Relaxed structures from a DFT study of Os on Al's site in AlN (P63mc)

They can include metastable forms and reference structures, such as a clean host or a free molecule. Learned potentials proposed many of the starting structures, and made any amorphous part.

A periodic cell (Al149N150Os, charge +1), relaxed in r2SCAN:
300
Lattice="15.5355 0 0 -7.7677 13.4541 0 0 0 14.9367" pbc="T T T"
Al 0.009 1.8 0.002
Al 3.106 1.796 0.001
Al 6.203 1.8 0.002
Al 9.275 1.843 0.031
Al 12.472 1.843 0.031
Al -1.548 4.495 0.003
Al 1.554 4.484 0.001
Al 4.658 4.484 0.001
Al 7.76 4.495 0.003
Al 10.873 4.494 0.003
Al -3.11 7.177 0.001
Al -0.007 7.165 0.003
Al 3.106 7.164 0.002
Al 6.218 7.165 0.003
Al 9.321 7.177 0.001
Al 1.533 9.803 0.031
Al 4.679 9.803 0.031
Al -4.662 9.865 0.001
Al -1.563 9.862 0.003
Al 7.775 9.862 0.003
Al -6.203 12.558 0.003
Al -3.121 12.558 0.003
Al -0.066 12.572 0.031
Al 6.277 12.572 0.031
N 3.106 12.557 1.831
N -0.002 1.794 1.901
N 3.106 1.794 1.9
N 6.213 1.794 1.901
N 9.314 1.8 1.909
N 12.433 1.8 1.909
N -1.555 4.486 1.902
N 1.552 4.485 1.9
N 4.659 4.485 1.9
N 7.766 4.486 1.902
N 10.873 4.485 1.902
N -3.108 7.176 1.9
N -0.002 7.175 1.902
N 3.106 7.176 1.901
N 6.213 7.175 1.902
N 9.32 7.176 1.9
N -4.662 9.867 1.9
N -1.555 9.867 1.902
N 1.551 9.858 1.909
N 4.661 9.858 1.909
N 7.766 9.867 1.902
N -6.215 12.557 1.902
N -3.109 12.557 1.902
N -0.009 12.56 1.909
N 6.221 12.56 1.909
Al 1.554 0.898 2.493
Al 4.657 0.898 2.493
Al 7.76 0.901 2.505
Al 10.873 0.902 2.473
Al 13.987 0.901 2.505
Al 0 3.59 2.493
Al 3.106 3.588 2.491
Al 6.211 3.59 2.493
Al 9.319 3.597 2.502
Al 12.428 3.597 2.502
Al -1.556 6.279 2.494
Al 1.552 6.277 2.493
Al 4.66 6.277 2.493
Al 7.768 6.279 2.494
Al 10.873 6.281 2.492
Al -3.111 8.968 2.492
Al -0.009 8.964 2.502
Al 3.106 8.963 2.505
Al 6.22 8.964 2.502
Al 9.322 8.968 2.492
Al -4.662 11.659 2.494
Al -1.563 11.656 2.502
Al 1.548 11.658 2.473
Al 4.663 11.658 2.473
Al 7.775 11.656 2.502
N 1.552 0.897 4.391
N 4.659 0.897 4.391
N 7.767 0.897 4.398
N 10.873 0.888 4.375
N 13.98 0.897 4.398
N -0.001 3.588 4.391
N 3.106 3.588 4.39
N 6.213 3.588 4.391
N 9.321 3.587 4.396
N 12.426 3.587 4.396
N -1.555 6.279 4.392
N 1.552 6.279 4.391
N 4.659 6.279 4.391
N 7.766 6.279 4.392
N 10.873 6.279 4.39
N -3.109 8.97 4.39
N -0.001 8.971 4.396
N 3.106 8.97 4.398
N 6.212 8.971 4.396
N 9.32 8.97 4.39
N -4.662 11.66 4.392
N -1.554 11.66 4.396
N 1.56 11.665 4.375
N 4.652 11.665 4.375
N 7.765 11.66 4.396
Al 0.001 1.796 4.983
Al 3.106 1.795 4.981
Al 6.21 1.796 4.983
Al 9.323 1.792 4.982
Al 12.424 1.792 4.982
Al -1.553 4.485 4.983
Al 1.553 4.485 4.981
Al 4.659 4.485 4.981
Al 7.765 4.485 4.983
Al 10.873 4.488 4.984
Al -3.109 7.176 4.981
Al -0.001 7.174 4.983
Al 3.106 7.173 4.983
Al 6.212 7.174 4.983
Al 9.32 7.176 4.981
Al -4.662 9.866 4.981
Al -1.557 9.865 4.984
Al 1.552 9.87 4.982
Al 4.659 9.87 4.982
Al 7.769 9.865 4.984
Al -6.214 12.559 4.983
Al -3.11 12.559 4.983
Al 0.001 12.556 4.982
Al 3.106 12.557 4.987
Al 6.21 12.556 4.982
N -0.001 1.794 6.881
N 3.106 1.794 6.88
N 6.212 1.794 6.881
N 9.325 1.791 6.884
N 12.422 1.791 6.884
N -1.554 4.484 6.881
N 1.552 4.485 6.88
N 4.659 4.485 6.88
N 7.766 4.484 6.881
N 10.873 4.486 6.881
N -3.109 7.176 6.88
N -0.001 7.175 6.881
N 3.106 7.175 6.881
N 6.212 7.175 6.881
N 9.32 7.176 6.88
N -4.662 9.866 6.88
N -1.556 9.866 6.881
N 1.552 9.872 6.884
N 4.659 9.872 6.884
N 7.767 9.866 6.881
N -6.216 12.558 6.881
N -3.108 12.558 6.881
N 0.003 12.554 6.884
N 3.106 12.557 6.889
N 6.208 12.554 6.884
Al 1.553 0.898 7.469
Al 4.658 0.898 7.469
Al 7.764 0.898 7.465
Al 10.873 0.895 7.481
Al 13.983 0.898 7.465
Al 0 3.589 7.469
Al 3.106 3.588 7.469
Al 6.212 3.589 7.469
Al 9.32 3.591 7.466
Al 12.427 3.591 7.466
Al -1.556 6.279 7.468
Al 1.552 6.277 7.469
Al 4.659 6.277 7.469
Al 7.767 6.279 7.468
Al 10.873 6.28 7.469
Al -3.11 8.969 7.469
Al -0.004 8.968 7.466
Al 3.106 8.967 7.465
Al 6.215 8.968 7.466
Al 9.321 8.969 7.469
Al -4.662 11.66 7.468
Al -1.557 11.659 7.466
Al 1.554 11.661 7.481
Al 4.658 11.661 7.481
Al 7.769 11.659 7.466
N 1.553 0.897 9.369
N 4.659 0.897 9.369
N 7.763 0.899 9.365
N 10.873 0.891 9.397
N 13.984 0.899 9.365
N -0.001 3.588 9.369
N 3.106 3.588 9.369
N 6.212 3.588 9.369
N 9.32 3.59 9.366
N 12.427 3.59 9.366
N -1.556 6.279 9.368
N 1.552 6.278 9.369
N 4.659 6.278 9.369
N 7.767 6.279 9.368
N 10.873 6.279 9.369
N -3.109 8.969 9.369
N -0.004 8.968 9.366
N 3.106 8.966 9.365
N 6.215 8.968 9.366
N 9.32 8.969 9.369
N -4.662 11.659 9.368
N -1.557 11.659 9.366
N 1.558 11.664 9.397
N 4.654 11.664 9.397
N 7.768 11.659 9.366
Al 9.308 1.802 9.949
Al 12.438 1.802 9.949
Al 1.551 9.852 9.949
Al 4.661 9.852 9.948
Al -0.014 12.563 9.948
Al 6.226 12.563 9.949
Al 0.003 1.797 9.956
Al 3.106 1.795 9.957
Al 6.208 1.797 9.956
Al -1.553 4.487 9.954
Al 1.553 4.484 9.957
Al 4.658 4.484 9.957
Al 7.764 4.487 9.954
Al 10.873 4.488 9.955
Al -3.109 7.176 9.957
Al -0.002 7.173 9.954
Al 3.106 7.171 9.956
Al 6.214 7.173 9.954
Al 9.32 7.176 9.957
Al -4.662 9.866 9.957
Al -1.557 9.865 9.955
Al 7.769 9.865 9.955
Al -6.212 12.558 9.954
Al -3.112 12.558 9.954
Al 3.106 12.557 9.978
N 9.306 1.804 11.849
N 12.441 1.804 11.849
N 1.551 9.85 11.849
N 4.661 9.85 11.849
N -0.017 12.564 11.849
N 6.228 12.564 11.849
N 0.001 1.795 11.859
N 3.106 1.795 11.858
N 6.211 1.795 11.859
N -1.552 4.487 11.855
N 1.553 4.484 11.858
N 4.658 4.484 11.858
N 7.763 4.487 11.855
N 10.873 4.485 11.858
N -3.108 7.176 11.857
N -0.002 7.172 11.855
N 3.106 7.173 11.859
N 6.213 7.172 11.855
N 9.32 7.176 11.857
N -4.662 9.867 11.857
N -1.555 9.867 11.858
N 7.766 9.867 11.858
N -6.212 12.559 11.855
N -3.112 12.559 11.855
N 3.106 12.557 11.97
Al 1.555 0.898 12.445
Al 4.656 0.898 12.445
Al 7.759 0.901 12.443
Al 13.988 0.901 12.443
Al 10.873 0.956 12.4
Al 0.001 3.59 12.445
Al 3.106 3.588 12.446
Al 6.211 3.59 12.445
Al 9.314 3.6 12.442
Al 12.433 3.6 12.442
Al -1.556 6.279 12.444
Al 1.551 6.276 12.445
Al 4.66 6.276 12.445
Al 7.767 6.279 12.444
Al 10.873 6.281 12.446
Al -3.111 8.968 12.446
Al -0.009 8.958 12.442
Al 3.106 8.961 12.443
Al 6.221 8.958 12.442
Al 9.322 8.968 12.446
Al 1.501 11.631 12.4
Al 4.71 11.631 12.4
Al -4.662 11.659 12.444
Al -1.569 11.659 12.442
Al 7.78 11.659 12.442
N 1.553 0.896 14.347
N 4.659 0.896 14.347
N 10.873 1.025 14.316
N -0.002 3.589 14.347
N 3.106 3.588 14.347
N 6.214 3.589 14.347
N 9.315 3.603 14.344
N 12.432 3.603 14.344
N -1.557 6.28 14.345
N 1.551 6.279 14.347
N 4.661 6.279 14.347
N 7.769 6.28 14.345
N 10.873 6.281 14.346
N -3.11 8.968 14.346
N -0.012 8.958 14.344
N 6.224 8.958 14.344
N 9.322 8.968 14.346
N 1.442 11.597 14.316
N 4.77 11.597 14.316
N -4.662 11.658 14.345
N -1.571 11.657 14.344
N 7.782 11.657 14.344
N 7.77 0.895 14.35
N 13.977 0.895 14.35
N 3.106 8.973 14.35
Os 3.106 12.557 14.655

A periodic cell (Al149N150Os, net moment 1 μB), relaxed in r2SCAN:
300
Lattice="15.5355 0 0 -7.7677 13.4541 0 0 0 14.9367" pbc="T T T"
Al 0 1.8 -0.001
Al 3.104 1.792 0
Al 6.214 1.79 0.002
Al 9.323 1.792 0
Al 12.427 1.8 -0.001
Al -1.554 4.488 0
Al 1.553 4.486 0
Al 4.652 4.47 0.002
Al 7.775 4.47 0.002
Al 10.874 4.486 0
Al -3.108 7.178 0
Al -0.001 7.178 0
Al 3.108 7.175 0.001
Al 9.319 7.175 0.001
Al -4.656 9.867 0.002
Al -1.554 9.867 0
Al 1.548 9.867 0.002
Al -6.215 12.567 0.003
Al -3.109 12.557 0.002
Al 0 12.557 0.002
Al 3.107 12.567 0.003
N 0.001 1.805 1.901
N 3.105 1.789 1.899
N 6.214 1.785 1.901
N 9.322 1.789 1.899
N 12.426 1.805 1.901
N 4.639 4.441 1.9
N 7.788 4.441 1.9
N -1.554 4.491 1.901
N 1.552 4.487 1.902
N 10.875 4.487 1.902
N 6.214 6.905 1.857
N -3.107 7.178 1.901
N -0.001 7.178 1.901
N 3.112 7.176 1.904
N 9.315 7.176 1.904
N -4.645 9.869 1.9
N -1.554 9.868 1.9
N 1.537 9.869 1.9
N 4.525 9.994 1.869
N 7.902 9.994 1.869
N -6.203 12.587 1.901
N -3.107 12.556 1.901
N -0.002 12.556 1.901
N 3.094 12.587 1.901
N 6.214 12.585 1.898
Os 6.213 8.883 2.195
Al 1.555 0.91 2.494
Al 4.659 0.894 2.49
Al 7.768 0.894 2.49
Al 10.872 0.91 2.494
Al 13.981 0.918 2.492
Al -0.002 3.596 2.492
Al 3.094 3.571 2.495
Al 6.214 3.577 2.489
Al 9.333 3.571 2.495
Al 12.429 3.596 2.492
Al 4.622 6.213 2.517
Al 7.805 6.213 2.517
Al -1.554 6.282 2.491
Al 1.549 6.28 2.491
Al 10.878 6.28 2.491
Al -3.102 8.972 2.493
Al -0.007 8.972 2.493
Al 3.081 8.973 2.506
Al 9.346 8.973 2.506
Al -4.664 11.665 2.49
Al -1.554 11.661 2.49
Al 1.555 11.665 2.49
Al 4.654 11.719 2.511
Al 7.773 11.719 2.511
N 6.213 8.95 4.343
N 1.551 0.901 4.395
N 4.658 0.895 4.391
N 7.769 0.895 4.391
N 10.876 0.901 4.395
N 13.981 0.905 4.393
N -0.002 3.592 4.392
N 3.102 3.583 4.396
N 6.214 3.583 4.392
N 9.325 3.583 4.396
N 12.429 3.592 4.392
N -1.554 6.281 4.391
N 1.552 6.279 4.392
N 4.649 6.261 4.402
N 7.778 6.261 4.402
N 10.875 6.279 4.392
N -3.107 8.971 4.393
N -0.001 8.971 4.393
N 3.101 8.966 4.394
N 9.326 8.966 4.394
N -4.663 11.661 4.392
N -1.554 11.66 4.391
N 1.555 11.661 4.392
N 4.662 11.675 4.4
N 7.765 11.675 4.4
Al 4.67 9.864 4.942
Al 7.757 9.864 4.942
Al -0.001 1.799 4.983
Al 3.106 1.791 4.985
Al 6.213 1.789 4.98
Al 9.321 1.791 4.985
Al 12.428 1.799 4.983
Al -1.554 4.488 4.981
Al 1.552 4.486 4.982
Al 4.658 4.472 4.99
Al 7.769 4.472 4.99
Al 10.875 4.486 4.982
Al -3.108 7.177 4.981
Al -0.001 7.177 4.981
Al 3.106 7.175 4.986
Al 6.214 7.169 4.953
Al 9.321 7.175 4.986
Al -4.661 9.868 4.983
Al -1.554 9.867 4.982
Al 1.552 9.868 4.983
Al -6.214 12.56 4.986
Al -3.108 12.556 4.979
Al 0 12.556 4.979
Al 3.105 12.56 4.986
Al 6.213 12.565 4.99
N -0.001 1.796 6.882
N 3.106 1.792 6.884
N 6.213 1.79 6.88
N 9.321 1.792 6.884
N 12.428 1.796 6.882
N -1.554 4.487 6.881
N 1.553 4.485 6.882
N 4.66 4.48 6.887
N 7.767 4.48 6.887
N 10.874 4.485 6.882
N -3.108 7.176 6.881
N -0.001 7.176 6.881
N 3.107 7.175 6.885
N 6.214 7.175 6.866
N 9.32 7.175 6.885
N -4.663 9.866 6.883
N -1.554 9.866 6.882
N 1.554 9.866 6.883
N 4.667 9.863 6.859
N 7.76 9.863 6.859
N -6.215 12.557 6.885
N -3.108 12.556 6.88
N -0.001 12.556 6.88
N 3.106 12.557 6.885
N 6.214 12.561 6.888
Al 1.551 0.897 7.471
Al 4.66 0.895 7.47
Al 7.767 0.895 7.47
Al 10.876 0.897 7.471
Al 13.981 0.9 7.471
Al -0.001 3.59 7.47
Al 3.105 3.586 7.472
Al 6.214 3.582 7.472
Al 9.322 3.586 7.472
Al 12.428 3.59 7.47
Al -1.554 6.28 7.47
Al 1.553 6.279 7.47
Al 4.664 6.278 7.466
Al 7.763 6.278 7.466
Al 10.874 6.279 7.47
Al -3.109 8.97 7.47
Al 0 8.97 7.47
Al 3.113 8.972 7.463
Al 6.214 8.966 7.462
Al 9.314 8.972 7.463
Al -4.661 11.66 7.47
Al -1.554 11.66 7.47
Al 1.552 11.66 7.47
Al 4.661 11.654 7.463
Al 7.766 11.654 7.463
N 1.551 0.897 9.369
N 4.66 0.895 9.37
N 7.767 0.895 9.37
N 10.876 0.897 9.369
N 13.981 0.899 9.369
N -0.001 3.589 9.37
N 3.105 3.587 9.37
N 6.214 3.584 9.37
N 9.322 3.587 9.37
N 12.428 3.589 9.37
N -1.554 6.28 9.37
N 1.552 6.279 9.369
N 4.663 6.279 9.371
N 7.764 6.279 9.371
N 10.875 6.279 9.369
N -3.109 8.97 9.37
N 0 8.97 9.37
N 3.112 8.972 9.369
N 6.214 8.967 9.368
N 9.315 8.972 9.369
N -4.66 11.66 9.369
N -1.554 11.66 9.37
N 1.552 11.66 9.369
N 4.66 11.654 9.369
N 7.767 11.654 9.369
Al -0.001 1.795 9.958
Al 3.106 1.792 9.958
Al 6.213 1.791 9.96
Al 9.321 1.792 9.958
Al 12.428 1.795 9.958
Al -1.554 4.486 9.959
Al 1.552 4.485 9.958
Al 4.66 4.482 9.955
Al 7.767 4.482 9.955
Al 10.875 4.485 9.958
Al -3.108 7.176 9.959
Al -0.001 7.176 9.959
Al 3.106 7.176 9.953
Al 6.214 7.178 9.966
Al 9.321 7.176 9.953
Al -4.663 9.867 9.956
Al -1.554 9.867 9.958
Al 1.554 9.867 9.956
Al 4.665 9.863 9.967
Al 7.762 9.863 9.967
Al -6.215 12.556 9.954
Al -3.108 12.556 9.959
Al -0.001 12.556 9.959
Al 3.106 12.556 9.954
Al 6.214 12.558 9.95
N 6.214 12.563 11.847
N 0 1.797 11.857
N 3.107 1.792 11.856
N 6.214 1.791 11.86
N 9.32 1.792 11.856
N 12.427 1.797 11.857
N -1.554 4.487 11.858
N 1.553 4.486 11.858
N 4.66 4.48 11.853
N 7.767 4.48 11.853
N 10.874 4.486 11.858
N -3.108 7.176 11.858
N -0.001 7.176 11.858
N 3.104 7.175 11.852
N 6.214 7.18 11.879
N 9.323 7.175 11.852
N -4.662 9.867 11.856
N -1.554 9.867 11.857
N 1.554 9.867 11.856
N 4.67 9.861 11.88
N 7.757 9.861 11.88
N -6.214 12.558 11.853
N -3.108 12.556 11.859
N 0 12.556 11.859
N 3.106 12.558 11.853
Al 1.552 0.898 12.445
Al 4.659 0.896 12.448
Al 7.768 0.896 12.448
Al 10.875 0.898 12.445
Al 13.981 0.902 12.445
Al -0.001 3.59 12.447
Al 3.105 3.585 12.445
Al 6.214 3.585 12.447
Al 9.322 3.585 12.445
Al 12.428 3.59 12.447
Al -1.554 6.28 12.448
Al 1.552 6.279 12.448
Al 4.65 6.27 12.439
Al 7.777 6.27 12.439
Al 10.875 6.279 12.448
Al -3.108 8.971 12.446
Al -0.001 8.971 12.446
Al 3.102 8.966 12.445
Al 9.325 8.966 12.445
Al -4.663 11.661 12.447
Al -1.554 11.66 12.448
Al 1.554 11.661 12.447
Al 4.662 11.67 12.439
Al 7.765 11.67 12.439
Al 6.214 8.963 12.486
N 1.551 0.902 14.343
N 4.659 0.896 14.348
N 7.768 0.896 14.348
N 10.876 0.902 14.343
N 13.981 0.907 14.344
N -0.001 3.593 14.347
N 3.1 3.582 14.343
N 6.214 3.585 14.349
N 9.327 3.582 14.343
N 12.428 3.593 14.347
N -1.554 6.282 14.348
N 1.552 6.28 14.349
N 4.642 6.261 14.33
N 7.785 6.261 14.33
N 10.875 6.28 14.349
N -3.106 8.97 14.345
N -0.002 8.97 14.345
N 3.099 8.966 14.34
N 9.328 8.966 14.34
N -4.665 11.661 14.349
N -1.554 11.661 14.348
N 1.556 11.661 14.349
N 4.663 11.681 14.33
N 7.764 11.681 14.33
N 6.213 8.955 14.465
Al 6.213 7.096 14.919
Al 4.621 9.902 14.932
Al 7.806 9.902 14.932
Al 6.213 12.57 14.935

A periodic cell (Al149N150Os, charge -1, net moment 2 μB), relaxed in r2SCAN:
300
Lattice="15.5355 0 0 -7.7677 13.4541 0 0 0 14.9367" pbc="T T T"
Al 0.007 1.799 0.002
Al 3.106 1.798 0.003
Al 6.205 1.799 0.002
Al 9.296 1.821 0.013
Al 12.454 1.825 0.013
Al -1.544 4.496 0.007
Al 1.556 4.483 0.003
Al 4.656 4.483 0.003
Al 7.756 4.496 0.006
Al -3.107 7.175 0
Al -0.006 7.161 0.007
Al 3.106 7.167 0.002
Al 6.217 7.161 0.006
Al 9.319 7.175 0
Al 1.54 9.829 0.013
Al 4.671 9.832 0.013
Al -4.662 9.868 0
Al -6.2 12.561 0.007
Al -3.123 12.561 0.007
Al -0.039 12.566 0.013
Al 6.252 12.566 0.013
N 0.004 1.797 1.905
N 3.106 1.796 1.904
N 6.208 1.797 1.905
N 9.306 1.806 1.91
N 12.441 1.806 1.911
N -1.549 4.489 1.909
N 1.554 4.484 1.904
N 4.657 4.484 1.904
N 7.761 4.489 1.909
N 10.874 4.486 1.903
N -3.108 7.175 1.903
N -0.002 7.169 1.909
N 3.106 7.17 1.905
N 6.214 7.169 1.909
N 9.319 7.175 1.903
N 1.549 9.849 1.911
N 4.662 9.849 1.91
N -4.662 9.867 1.903
N -1.556 9.866 1.903
N 7.767 9.866 1.903
N -6.209 12.56 1.909
N -3.115 12.56 1.909
N -0.018 12.563 1.911
N 3.105 12.557 1.884
N 6.23 12.564 1.911
Al 10.873 0.887 2.442
Al 1.56 11.665 2.442
Al 4.651 11.665 2.442
Al 1.553 0.898 2.493
Al 4.659 0.898 2.493
Al 7.766 0.897 2.493
Al 13.981 0.897 2.493
Al 0 3.588 2.493
Al 3.106 3.588 2.493
Al 6.212 3.588 2.493
Al 9.319 3.59 2.491
Al 12.428 3.591 2.492
Al -1.555 6.279 2.495
Al 1.553 6.277 2.493
Al 4.659 6.278 2.493
Al 7.767 6.279 2.495
Al 10.873 6.278 2.488
Al -3.108 8.97 2.488
Al -0.003 8.967 2.492
Al 3.106 8.969 2.493
Al 6.214 8.967 2.491
Al 9.319 8.97 2.488
Al -4.662 11.66 2.495
Al -1.558 11.66 2.492
Al 7.769 11.66 2.492
N 1.553 0.898 4.393
N 4.658 0.898 4.393
N 7.764 0.898 4.395
N 10.874 0.897 4.37
N 13.983 0.899 4.395
N 0 3.589 4.393
N 3.106 3.588 4.393
N 6.212 3.589 4.393
N 9.32 3.591 4.394
N 12.427 3.591 4.394
N -1.556 6.279 4.395
N 1.552 6.277 4.393
N 4.659 6.277 4.393
N 7.767 6.279 4.395
N 10.873 6.28 4.39
N -3.11 8.969 4.39
N -0.004 8.968 4.394
N 3.106 8.967 4.395
N 6.216 8.968 4.394
N 9.321 8.969 4.39
N -4.662 11.659 4.395
N -1.558 11.659 4.394
N 1.552 11.66 4.37
N 4.659 11.661 4.37
N 7.769 11.659 4.394
Al -0.002 1.794 4.98
Al 3.106 1.794 4.981
Al 6.213 1.794 4.979
Al 9.326 1.79 4.969
Al 12.421 1.79 4.969
Al -1.555 4.484 4.98
Al 1.552 4.485 4.981
Al 4.659 4.485 4.981
Al 7.767 4.484 4.98
Al 10.873 4.486 4.978
Al -3.11 7.176 4.98
Al -0.001 7.176 4.98
Al 3.106 7.176 4.979
Al 6.213 7.176 4.98
Al 9.321 7.176 4.98
Al -4.662 9.865 4.98
Al -1.556 9.866 4.978
Al 1.552 9.874 4.969
Al 4.659 9.874 4.969
Al 7.767 9.866 4.978
Al -6.216 12.557 4.98
Al -3.108 12.557 4.98
Al 0.005 12.554 4.969
Al 3.106 12.557 4.956
Al 6.207 12.554 4.969
N 0 1.795 6.878
N 3.106 1.795 6.881
N 6.211 1.795 6.878
N 9.324 1.793 6.876
N 12.423 1.793 6.876
N -1.554 4.485 6.879
N 1.553 4.485 6.881
N 4.659 4.485 6.881
N 7.766 4.485 6.879
N 10.873 4.487 6.878
N -3.109 7.176 6.881
N -0.001 7.175 6.879
N 3.106 7.174 6.878
N 6.213 7.175 6.879
N 9.321 7.176 6.881
N -4.662 9.866 6.881
N -1.557 9.865 6.878
N 1.551 9.871 6.876
N 4.66 9.871 6.876
N 7.768 9.865 6.878
N -6.215 12.558 6.879
N -3.109 12.558 6.879
N 0.002 12.555 6.876
N 3.106 12.557 6.868
N 6.21 12.555 6.876
Al 1.552 0.897 7.469
Al 4.66 0.897 7.469
Al 7.767 0.897 7.46
Al 10.873 0.89 7.472
Al 13.98 0.896 7.46
Al -0.002 3.588 7.469
Al 3.106 3.588 7.47
Al 6.213 3.588 7.469
Al 9.321 3.587 7.464
Al 12.426 3.587 7.464
Al -1.555 6.279 7.469
Al 1.552 6.279 7.469
Al 4.659 6.279 7.469
Al 7.767 6.279 7.469
Al 10.873 6.278 7.471
Al -3.108 8.97 7.471
Al -0.001 8.971 7.464
Al 3.106 8.971 7.46
Al 6.212 8.971 7.464
Al 9.319 8.97 7.471
Al -4.662 11.66 7.469
Al -1.553 11.66 7.464
Al 1.558 11.664 7.471
Al 4.653 11.664 7.472
Al 7.765 11.66 7.464
N 1.553 0.897 9.367
N 4.659 0.897 9.367
N 7.763 0.899 9.355
N 10.873 0.887 9.381
N 13.984 0.899 9.355
N -0.001 3.588 9.367
N 3.106 3.588 9.369
N 6.212 3.588 9.367
N 9.321 3.59 9.362
N 12.426 3.59 9.362
N -1.556 6.279 9.367
N 1.552 6.278 9.367
N 4.66 6.278 9.367
N 7.767 6.279 9.367
N 10.873 6.278 9.371
N -3.108 8.97 9.371
N -0.004 8.969 9.362
N 3.106 8.966 9.355
N 6.215 8.97 9.362
N 9.32 8.97 9.371
N -4.662 11.659 9.367
N -1.556 11.659 9.362
N 1.561 11.665 9.381
N 4.65 11.665 9.381
N 7.767 11.659 9.362
Al -0.002 1.794 9.958
Al 3.106 1.793 9.959
Al 6.213 1.794 9.958
Al 9.314 1.795 9.954
Al 12.433 1.795 9.954
Al -1.556 4.484 9.958
Al 1.552 4.485 9.959
Al 4.66 4.485 9.959
Al 7.767 4.484 9.958
Al 10.873 4.482 9.962
Al -3.108 7.175 9.962
Al -0.002 7.176 9.958
Al 3.106 7.176 9.958
Al 6.213 7.177 9.958
Al 9.32 7.176 9.962
Al -4.662 9.867 9.962
Al -1.553 9.868 9.962
Al 1.554 9.861 9.953
Al 4.657 9.861 9.954
Al 7.764 9.868 9.962
Al -6.216 12.557 9.958
Al -3.108 12.557 9.958
Al -0.006 12.562 9.953
Al 3.105 12.557 10.008
Al 6.217 12.562 9.954
N 9.304 1.803 11.839
N 12.443 1.803 11.838
N 1.552 9.847 11.838
N 4.659 9.848 11.839
N -0.018 12.567 11.838
N 6.229 12.567 11.838
N 0.003 1.797 11.855
N 3.106 1.795 11.857
N 6.208 1.797 11.855
N -1.551 4.487 11.854
N 1.553 4.484 11.857
N 4.658 4.484 11.857
N 7.763 4.487 11.854
N 10.874 4.482 11.862
N -3.108 7.176 11.86
N -0.002 7.171 11.854
N 3.106 7.17 11.855
N 6.213 7.171 11.854
N 9.32 7.176 11.86
N -4.662 9.867 11.86
N -1.553 9.868 11.862
N 7.764 9.868 11.862
N -6.212 12.559 11.854
N -3.113 12.559 11.854
N 3.105 12.557 11.965
Al 1.553 0.897 12.448
Al 4.659 0.897 12.448
Al 7.767 0.897 12.448
Al 13.981 0.897 12.448
Al -0.001 3.588 12.448
Al 3.106 3.588 12.448
Al 6.213 3.588 12.448
Al 1.552 6.278 12.448
Al 4.659 6.278 12.448
Al 3.106 8.97 12.448
Al 10.874 0.953 12.468
Al 9.314 3.588 12.458
Al 12.433 3.589 12.458
Al -1.553 6.278 12.45
Al 7.765 6.278 12.45
Al 10.873 6.277 12.453
Al -3.107 8.97 12.453
Al 0.001 8.964 12.458
Al 6.21 8.964 12.458
Al 9.318 8.971 12.453
Al 1.503 11.632 12.466
Al 4.707 11.633 12.468
Al -4.662 11.662 12.45
Al -1.559 11.665 12.458
Al 7.77 11.665 12.458
N 1.56 0.901 14.35
N 4.652 0.901 14.35
N 7.747 0.908 14.345
N 14 0.909 14.345
N 10.877 1.195 14.299
N 0.006 3.592 14.35
N 3.106 3.588 14.349
N 6.206 3.592 14.35
N -1.555 6.279 14.349
N 1.552 6.27 14.35
N 4.66 6.27 14.35
N 7.766 6.279 14.349
N 3.106 8.947 14.345
N 1.292 11.509 14.298
N 4.918 11.514 14.299
N -4.662 11.661 14.349
N 9.293 3.626 14.352
N 12.455 3.627 14.352
N 10.873 6.282 14.351
N -0.021 8.926 14.352
N 6.232 8.927 14.352
N -3.111 8.968 14.351
N 9.322 8.968 14.351
N -1.602 11.665 14.352
N 7.814 11.665 14.352
Os 3.1 12.555 14.65
Al 10.874 4.479 14.934
Al -1.55 9.869 14.934
Al 7.761 9.87 14.934
